Relaxed point defects in BeZnSi2P4 (I-4)

Each is one defect in a periodic cell, named by the atoms that it adds and removes. Nearby atoms may have rearranged, and its site needn't be the most stable one. Unless it was free, the lattice is the bulk crystal's, which may come from another functional.

One interstitial N atom (Be6NP24Si12Zn6, charge +1), loosely relaxed in HSE06:
49
Lattice="2.6212 -7.8637 -5.1781 2.6212 7.8637 -5.1781 7.8637 -2.6212 5.1781" pbc="T T T"
Zn 5.333 -2.616 -7.676
Si 7.767 0.022 -7.687
Zn 5.218 2.649 -7.738
P 3.908 -1.29 -6.373
P 9.102 -1.247 -6.408
P 3.79 3.929 -6.381
P 6.681 -3.977 -6.306
P 6.574 1.331 -6.342
Be 2.639 -7.815 -5.181
Be 2.618 -2.564 -5.165
Si 5.162 -5.163 -5.129
Be 7.909 -2.596 -5.13
Si 5.241 0.014 -5.107
Be 2.634 2.616 -5.113
Be 7.859 2.638 -5.145
Si 5.147 5.146 -5.087
P 11.805 -1.362 -3.952
P 9.236 1.416 -3.98
P 3.89 -3.787 -3.904
P 9.241 -3.825 -3.912
P 6.544 -1.372 -3.897
P 6.533 3.815 -3.851
P 3.918 6.642 -3.923
P 6.358 -6.527 -3.831
P 3.974 1.382 -3.848
Zn 8.021 -0.05 -2.668
Zn 7.87 -5.214 -2.602
Si 5.231 -2.601 -2.554
Si 10.567 -2.616 -2.569
Zn 2.576 0.023 -2.569
Si 5.283 2.529 -2.424
P 9.272 4.068 -1.331
P 9.254 -6.509 -1.237
P 6.465 -3.903 -1.223
P 3.816 -1.458 -1.22
P 9.337 -1.337 -1.223
P 6.841 1.264 -1.151
P 1.239 1.386 -1.227
Si 7.928 -2.642 -0.072
Si 7.9 -7.838 -0.012
N 6.216 0.184 0.007
Si 8.013 2.774 0.04
Be 4.652 -0.076 0.087
P 6.764 -1.026 1.059
P 9.157 -3.983 1.248
P 9.259 1.323 1.259
Zn 5.22 -2.43 2.442
Si 7.859 -5.215 2.601
Si 7.942 0.132 2.619

One interstitial N atom (Be6NP24Si12Zn6, atomic moments summing to 0.5 μB), loosely relaxed in HSE06:
49
Lattice="2.6212 -7.8637 -5.1781 2.6212 7.8637 -5.1781 7.8637 -2.6212 5.1781" pbc="T T T"
Zn 5.309 -2.59 -7.71
Si 7.869 -0.008 -7.736
Zn 5.244 2.613 -7.74
P 3.885 -1.311 -6.394
P 9.141 -1.295 -6.409
P 6.628 1.283 -6.387
P 3.855 3.931 -6.39
P 6.609 -3.914 -6.338
Be 7.898 -2.602 -5.157
Si 5.23 0.01 -5.157
Si 5.193 -5.187 -5.141
Be 7.848 2.593 -5.13
Si 5.242 5.134 -5.078
P 3.835 1.354 -3.998
P 9.281 1.381 -4
P 6.472 -6.595 -3.926
P 9.223 -3.854 -3.922
P 3.9 -3.827 -3.915
P 6.502 -1.394 -3.923
P 11.822 -1.399 -3.948
P 3.98 6.619 -3.934
P 6.488 3.697 -3.782
Zn 8.092 -0.175 -2.77
Zn 7.856 -5.251 -2.592
Si 5.213 -2.627 -2.551
Si 10.542 -2.64 -2.575
Zn 2.581 -0.047 -2.588
Si 4.997 2.467 -2.468
P 7.193 1.402 -1.35
P 9.281 -6.565 -1.267
N 5.548 1.281 -1.336
P 1.26 1.372 -1.258
P 6.454 -3.936 -1.224
P 3.915 -1.414 -1.199
P 9.288 -1.389 -1.235
P 9.366 4.022 -1.249
Be 5.047 0.164 -0.21
Si 7.937 -7.872 -0.03
Be 10.472 -5.224 -0.002
Si 7.816 -2.603 -0.017
Be 0.1 0.045 0.002
Be 10.462 -0.004 -0.036
Si 8.099 2.769 0.124
P 6.533 -1.123 1.116
P 9.121 -3.996 1.202
P 9.282 1.25 1.287
Zn 5.26 -2.608 2.528
Si 7.877 0.023 2.539
Si 7.897 -5.24 2.6

One interstitial N atom (Be6NP24Si12Zn6, charge -1), loosely relaxed in HSE06:
49
Lattice="2.6212 -7.8637 -5.1781 2.6212 7.8637 -5.1781 7.8637 -2.6212 5.1781" pbc="T T T"
Zn 5.241 2.62 -7.754
Zn 5.346 -2.633 -7.707
Si 7.833 -0.007 -7.72
P 3.918 -1.318 -6.398
P 9.126 -1.305 -6.416
P 6.601 1.284 -6.372
P 3.823 3.933 -6.421
P 6.684 -3.947 -6.343
Be 2.699 -7.815 -5.181
Be 2.629 -2.611 -5.19
Be 2.626 2.616 -5.185
Si 5.216 5.183 -5.168
Si 5.248 -5.207 -5.15
Be 7.902 -2.608 -5.135
Si 5.227 0.01 -5.121
Be 7.816 2.646 -5.144
P 11.799 -1.387 -3.957
P 3.919 1.4 -3.957
P 9.25 1.398 -4.017
P 6.47 -6.63 -3.887
P 9.246 -3.868 -3.923
P 3.93 -3.843 -3.936
P 6.537 -1.378 -3.898
P 6.414 3.794 -3.895
P 3.959 6.628 -3.95
Zn 8.072 -0.103 -2.679
Zn 7.861 -5.249 -2.596
Si 5.219 -2.618 -2.565
Si 10.546 -2.648 -2.566
Zn 2.61 -0.002 -2.633
Si 5.196 2.419 -2.39
P 7.058 1.585 -1.499
P 9.285 -6.571 -1.269
P 3.895 -1.392 -1.255
P 9.341 4.013 -1.257
P 6.465 -3.918 -1.23
P 9.303 -1.387 -1.215
N 5.444 1.164 -1.189
P 1.277 1.363 -1.247
Be 5.03 0.049 -0.115
Si 7.908 -7.86 -0.041
Si 7.839 -2.614 -0.003
Si 8.077 2.716 0.082
P 6.548 -1.166 1.149
P 9.144 -4.006 1.203
P 9.273 1.242 1.296
Zn 5.223 -2.642 2.5
Si 7.889 0.002 2.55
Si 7.876 -5.235 2.581

One interstitial N atom (Be6NP24Si12Zn6, charge -3), loosely relaxed in HSE06:
49
Lattice="2.6212 -7.8637 -5.1781 2.6212 7.8637 -5.1781 7.8637 -2.6212 5.1781" pbc="T T T"
Zn 5.338 -2.593 -7.726
P 3.849 3.936 -6.462
P 6.654 -3.971 -6.378
P 3.837 -1.295 -6.421
P 9.112 -1.266 -6.439
P 6.597 1.273 -6.412
Si 5.176 -5.28 -5.226
Be 7.876 -2.587 -5.187
Si 5.217 -0.02 -5.166
Be 2.668 2.593 -5.217
Be 7.844 2.623 -5.189
Be 2.615 -2.628 -5.129
P 3.968 -3.857 -3.97
P 6.505 -1.418 -3.954
P 3.897 1.349 -3.975
P 6.486 3.878 -4.005
P 3.953 6.642 -3.974
P 6.461 -6.568 -3.933
P 9.183 -3.755 -3.947
P 11.773 -1.385 -3.943
P 9.176 1.395 -3.932
Si 5.192 2.643 -2.683
Si 5.231 -7.845 -2.618
Zn 7.937 -5.262 -2.62
Zn 2.634 -5.231 -2.63
Si 5.184 -2.615 -2.559
Si 10.453 -2.584 -2.583
Zn 7.838 -0.019 -2.616
Zn 2.545 0.036 -2.53
Si 10.436 2.668 -2.545
Zn 7.862 5.114 -2.529
P 6.451 1.389 -1.416
P 6.453 -3.944 -1.27
P 1.121 1.432 -1.311
P 3.99 -1.288 -1.231
P 9.201 -1.338 -1.206
P 9.258 -6.559 -1.136
P 9.182 3.827 -1.115
Si 2.608 -2.596 -0.085
Si 7.867 -7.835 0.023
Si 7.833 -2.705 0.013
Si 7.717 2.338 0.246
Be 5.677 0.368 0.341
N 6.785 1.204 1.197
P 9.439 1.224 1.248
P 9.162 -4.029 1.251
P 6.562 -1.446 1.263
Si 7.72 0.216 2.317
Be 7.86 -2.606 5.121

One interstitial N atom (Be6NP24Si12Zn6, charge -2, atomic moments summing to 0.6 μB), loosely relaxed in HSE06:
49
Lattice="2.6212 -7.8637 -5.1781 2.6212 7.8637 -5.1781 7.8637 -2.6212 5.1781" pbc="T T T"
Zn 5.311 -2.607 -7.753
P 3.857 3.935 -6.466
P 6.639 -3.979 -6.397
P 3.846 -1.307 -6.424
P 9.108 -1.276 -6.435
P 6.601 1.275 -6.414
Si 5.173 -5.265 -5.218
Be 7.866 -2.616 -5.203
Si 5.234 -0.031 -5.172
Si 10.479 0.014 -5.152
Be 2.69 2.574 -5.233
Be 7.841 2.622 -5.182
Be 2.617 -2.617 -5.132
P 3.955 -3.851 -3.962
P 9.172 -3.814 -3.95
P 6.521 -1.43 -3.959
P 11.772 -1.402 -3.952
P 3.919 1.34 -3.976
P 6.497 3.888 -3.999
P 3.947 6.633 -3.978
P 6.453 -6.546 -3.905
P 9.179 1.397 -3.939
Si 5.205 2.642 -2.678
Si 5.22 -7.859 -2.611
Zn 2.629 -5.243 -2.633
Zn 7.866 -5.218 -2.554
Si 5.179 -2.596 -2.563
Si 10.465 -2.619 -2.594
Zn 7.857 -0.032 -2.634
Si 10.443 2.661 -2.553
Zn 2.563 0.034 -2.525
Zn 7.867 5.152 -2.546
P 6.464 1.363 -1.416
P 1.133 1.424 -1.297
P 6.435 -3.905 -1.237
P 4.008 -1.275 -1.206
P 9.224 -1.346 -1.232
P 9.237 -6.543 -1.14
P 9.183 3.841 -1.141
Si 2.611 -2.595 -0.082
Si 7.864 -2.683 0.005
Si 7.732 2.36 0.202
Be 5.602 0.405 0.344
N 6.758 1.212 1.227
P 9.407 1.187 1.215
P 9.165 -4.02 1.256
P 6.606 -1.39 1.26
Si 7.744 0.212 2.387
Be 7.86 -2.613 5.12
